Relaxed structures from a DFT study of these cases:
- N in place of one Al atom in the top plane of the Al-terminated γ-TiAl(110) surface; indices of the four-atom cell
- N in place of one Al atom 2.7 Å below the Al-terminated γ-TiAl(110) surface; indices of the four-atom cell
- N in place of one Al atom 5.5 Å below the Al-terminated γ-TiAl(110) surface; indices of the four-atom cell

They can include metastable forms, forms that only their symmetry keeps from distorting, and reference structures, such as a clean host or a free molecule. Many lattices were held, and may come from another functional. Learned potentials proposed many of the starting structures, and made any amorphous part.

A slab (29 Al, 1 N and 24 Ti atoms), relaxed in rev-vdW-DF2 with the first 18 atoms held:
54
Lattice="8.5959 0 0 -2.7507 7.9604 0 0 0 24.7" pbc="T T F"
Al 4.298 0 5.5
Al -0.459 1.327 5.5
Al 3.381 2.654 5.5
Al -1.375 3.98 5.5
Al 2.464 5.307 5.5
Al -2.292 6.634 5.5
Ti 1.92 0.663 6.904
Ti 5.759 1.99 6.904
Ti 1.003 3.317 6.904
Ti 4.842 4.644 6.904
Ti 0.086 5.97 6.904
Ti 3.925 7.297 6.904
Al 4.298 0 8.307
Al -0.459 1.327 8.307
Al 3.381 2.654 8.307
Al -1.375 3.98 8.307
Al 2.464 5.307 8.307
Al -2.292 6.634 8.307
Ti 1.918 0.667 9.724
Ti 5.759 1.994 9.723
Ti 1.002 3.316 9.736
Ti 4.846 4.644 9.739
Ti 0.085 5.97 9.728
Ti 3.924 7.295 9.724
Al 4.299 0 11.097
Al -0.457 1.323 11.115
Al 3.379 2.654 11.127
Al -1.372 3.981 11.126
Al 2.468 5.299 11.116
Al 6.304 6.622 11.121
Ti 1.899 0.648 12.488
Ti 5.776 1.992 12.481
Ti 1.005 3.311 12.531
Ti 4.841 4.634 12.541
Ti 0.103 5.961 12.51
Ti 3.929 7.285 12.504
Al 4.3 0.009 13.83
Al 8.139 1.282 13.925
Al 3.387 2.627 13.923
Al -1.363 3.956 13.939
Al -2.268 6.586 13.94
Al 2.467 5.291 13.951
Ti 1.949 0.593 15.32
Ti 5.8 1.933 15.309
Ti 0.998 3.196 15.367
Ti 4.855 4.562 15.378
Ti 0.213 5.896 15.368
Ti 3.893 7.173 15.367
N 2.177 6.207 15.753
Al 3.415 2.537 16.638
Al -2.254 6.55 16.646
Al 1.572 7.922 16.556
Al 8.154 1.232 16.654
Al -1.346 3.92 16.663

A slab (29 Al, 1 N and 24 Ti atoms), relaxed in rev-vdW-DF2 with the first 18 atoms held:
54
Lattice="8.5959 0 0 -2.7507 7.9604 0 0 0 24.7" pbc="T T F"
Al 4.298 0 5.5
Al -0.459 1.327 5.5
Al 3.381 2.654 5.5
Al -1.375 3.98 5.5
Al 2.464 5.307 5.5
Al -2.292 6.634 5.5
Ti 1.92 0.663 6.904
Ti 5.759 1.99 6.904
Ti 1.003 3.317 6.904
Ti 4.842 4.644 6.904
Ti 0.086 5.97 6.904
Ti 3.925 7.297 6.904
Al 4.298 0 8.307
Al -0.459 1.327 8.307
Al 3.381 2.654 8.307
Al -1.375 3.98 8.307
Al 2.464 5.307 8.307
Al -2.292 6.634 8.307
Ti 1.905 0.659 9.732
Ti 5.774 1.994 9.732
Ti 0.984 3.307 9.73
Ti 4.87 4.651 9.735
Ti 0.059 5.962 9.735
Ti 3.944 7.306 9.73
Al -0.458 1.327 11.13
Al 3.383 2.654 11.114
Al -1.37 3.984 11.141
Al 2.464 5.306 11.057
Al 6.298 6.629 11.14
Al 1.545 7.959 11.114
Ti 1.886 0.652 12.506
Ti 5.793 2.001 12.506
Ti 1 3.311 12.524
Ti 4.854 4.642 12.539
Ti 0.074 5.971 12.539
Ti 3.929 7.302 12.523
Al 2.465 5.306 13.703
Al 4.282 0.041 13.87
Al 3.397 2.612 13.871
Al -0.458 1.326 13.986
Al -1.373 3.998 14.004
Al 6.302 6.615 14.004
Ti 1.991 0.681 15.363
Ti 5.688 1.972 15.364
Ti 1.287 3.518 15.436
Ti 3.642 7.095 15.435
Ti 4.472 4.63 15.459
Ti 0.457 5.983 15.458
N 2.464 5.306 15.675
Al -0.458 1.326 16.635
Al -1.342 4.017 16.64
Al 6.27 6.597 16.64
Al 4.266 0.116 16.756
Al 3.413 2.536 16.757

A slab (29 Al, 1 N and 24 Ti atoms), relaxed in rev-vdW-DF2 with the first 18 atoms held:
54
Lattice="8.5959 0 0 -2.7507 7.9604 0 0 0 24.7" pbc="T T F"
Al 4.298 0 5.5
Al -0.459 1.327 5.5
Al 3.381 2.654 5.5
Al -1.375 3.98 5.5
Al 2.464 5.307 5.5
Al -2.292 6.634 5.5
Ti 1.92 0.663 6.904
Ti 5.759 1.99 6.904
Ti 1.003 3.317 6.904
Ti 4.842 4.644 6.904
Ti 0.086 5.97 6.904
Ti 3.925 7.297 6.904
Al 4.298 0 8.307
Al -0.459 1.327 8.307
Al 3.381 2.654 8.307
Al -1.375 3.98 8.307
Al 2.464 5.307 8.307
Al -2.292 6.634 8.307
Ti 1.922 0.662 9.729
Ti 5.76 1.989 9.713
Ti 1.002 3.318 9.73
Ti 4.839 4.644 9.714
Ti 0.1 5.977 9.734
Ti 3.917 7.294 9.74
Al 4.294 0.002 11.13
Al -0.454 1.33 11.116
Al 3.379 2.653 11.131
Al -1.371 3.979 11.101
Al 2.463 5.302 11.13
Al -2.292 6.634 11.117
Ti 1.924 0.662 12.501
Ti 5.748 1.976 12.504
Ti 0.987 3.317 12.503
Ti 4.824 4.643 12.504
Ti 0.053 5.959 12.507
Ti 3.941 7.303 12.518
Al 4.298 0.012 13.935
Al -0.425 1.323 13.927
Al -1.316 4.001 13.928
Al 2.469 5.293 13.935
Al -2.288 6.646 13.931
N 5.391 3.346 13.951
Ti 1.901 0.638 15.346
Ti 0.954 3.308 15.35
Ti 0.071 5.965 15.344
Ti 5.779 1.998 15.391
Ti 4.856 4.639 15.398
Ti 3.942 7.297 15.362
Al 3.356 2.641 16.549
Al 4.281 0.006 16.642
Al 2.451 5.28 16.639
Al -0.429 1.325 16.672
Al -1.332 3.994 16.711
Al -2.272 6.638 16.667

A slab (29 Al, 1 N and 24 Ti atoms), relaxed in rev-vdW-DF2 with the first 18 atoms held:
54
Lattice="8.5959 0 0 -2.7507 7.9604 0 0 0 24.7" pbc="T T F"
Al 4.298 0 5.5
Al -0.459 1.327 5.5
Al 3.381 2.654 5.5
Al -1.375 3.98 5.5
Al 2.464 5.307 5.5
Al -2.292 6.634 5.5
Ti 1.92 0.663 6.904
Ti 5.759 1.99 6.904
Ti 1.003 3.317 6.904
Ti 4.842 4.644 6.904
Ti 0.086 5.97 6.904
Ti 3.925 7.297 6.904
Al 4.298 0 8.307
Al -0.459 1.327 8.307
Al 3.381 2.654 8.307
Al -1.375 3.98 8.307
Al 2.464 5.307 8.307
Al -2.292 6.634 8.307
Ti 1.927 0.663 9.715
Ti 5.758 1.989 9.743
Ti 1.003 3.319 9.716
Ti 4.842 4.643 9.741
Ti 0.087 5.971 9.739
Ti 3.922 7.297 9.734
Al -0.454 1.334 11.104
Al 3.384 2.653 11.118
Al 7.214 3.979 11.123
Al 2.465 5.315 11.122
Al 6.302 6.626 11.113
Al 1.55 7.959 11.126
Ti 1.913 0.635 12.499
Ti 5.757 1.987 12.527
Ti 0.999 3.345 12.496
Ti 4.814 4.634 12.529
Ti 0.075 5.966 12.51
Ti 3.964 7.317 12.503
Al 7.205 3.989 13.947
Al 2.454 5.336 13.919
Al 6.308 6.616 13.943
Al 1.556 7.94 13.914
Al 8.12 1.331 13.951
N 1.499 2.008 13.991
Al 3.418 2.66 14.001
Ti 5.798 1.974 15.326
Ti 4.823 4.66 15.34
Ti 3.971 7.319 15.331
Ti 1.885 0.619 15.437
Ti 0.961 3.343 15.435
Ti 0.054 5.967 15.374
Al 2.467 5.368 16.622
Al 1.582 7.937 16.609
Al -0.462 1.34 16.733
Al 7.15 3.968 16.685
Al 6.266 6.603 16.693

A slab (29 Al, 1 N and 24 Ti atoms), relaxed in rev-vdW-DF2 with the first 18 atoms held:
54
Lattice="8.5959 0 0 -2.7507 7.9604 0 0 0 24.7" pbc="T T F"
Al 4.298 0 5.5
Al -0.459 1.327 5.5
Al 3.381 2.654 5.5
Al -1.375 3.98 5.5
Al 2.464 5.307 5.5
Al -2.292 6.634 5.5
Ti 1.92 0.663 6.904
Ti 5.759 1.99 6.904
Ti 1.003 3.317 6.904
Ti 4.842 4.644 6.904
Ti 0.086 5.97 6.904
Ti 3.925 7.297 6.904
Al 4.298 0 8.307
Al -0.459 1.327 8.307
Al 3.381 2.654 8.307
Al -1.375 3.98 8.307
Al 2.464 5.307 8.307
Al -2.292 6.634 8.307
Ti 1.933 0.666 9.733
Ti 5.729 1.96 9.723
Ti 0.994 3.32 9.737
Ti 4.799 4.643 9.722
Ti 0.055 5.959 9.734
Ti 3.943 7.305 9.741
Al -0.421 1.331 11.127
N 5.425 3.357 11.137
Al -1.308 3.999 11.134
Al 2.461 5.311 11.129
Al -2.286 6.651 11.128
Al 1.548 7.954 11.128
Ti 1.937 0.668 12.518
Ti 1 3.321 12.519
Ti 0.056 5.96 12.523
Ti 3.944 7.307 12.513
Ti 5.728 1.962 12.552
Ti 4.803 4.643 12.554
Al -0.451 1.334 13.94
Al 2.459 5.308 13.945
Al -2.29 6.633 13.945
Al 1.546 7.956 13.946
Al 3.38 2.653 13.955
Al -1.367 3.981 13.967
Ti 1.913 0.656 15.36
Ti 5.765 1.993 15.403
Ti 1.001 3.314 15.364
Ti 4.844 4.641 15.404
Ti 0.102 5.978 15.363
Ti 3.924 7.294 15.365
Al 4.294 -0.001 16.683
Al -0.449 1.324 16.683
Al 3.369 2.644 16.688
Al -1.358 3.986 16.694
Al 2.461 5.305 16.685
Al -2.284 6.634 16.683
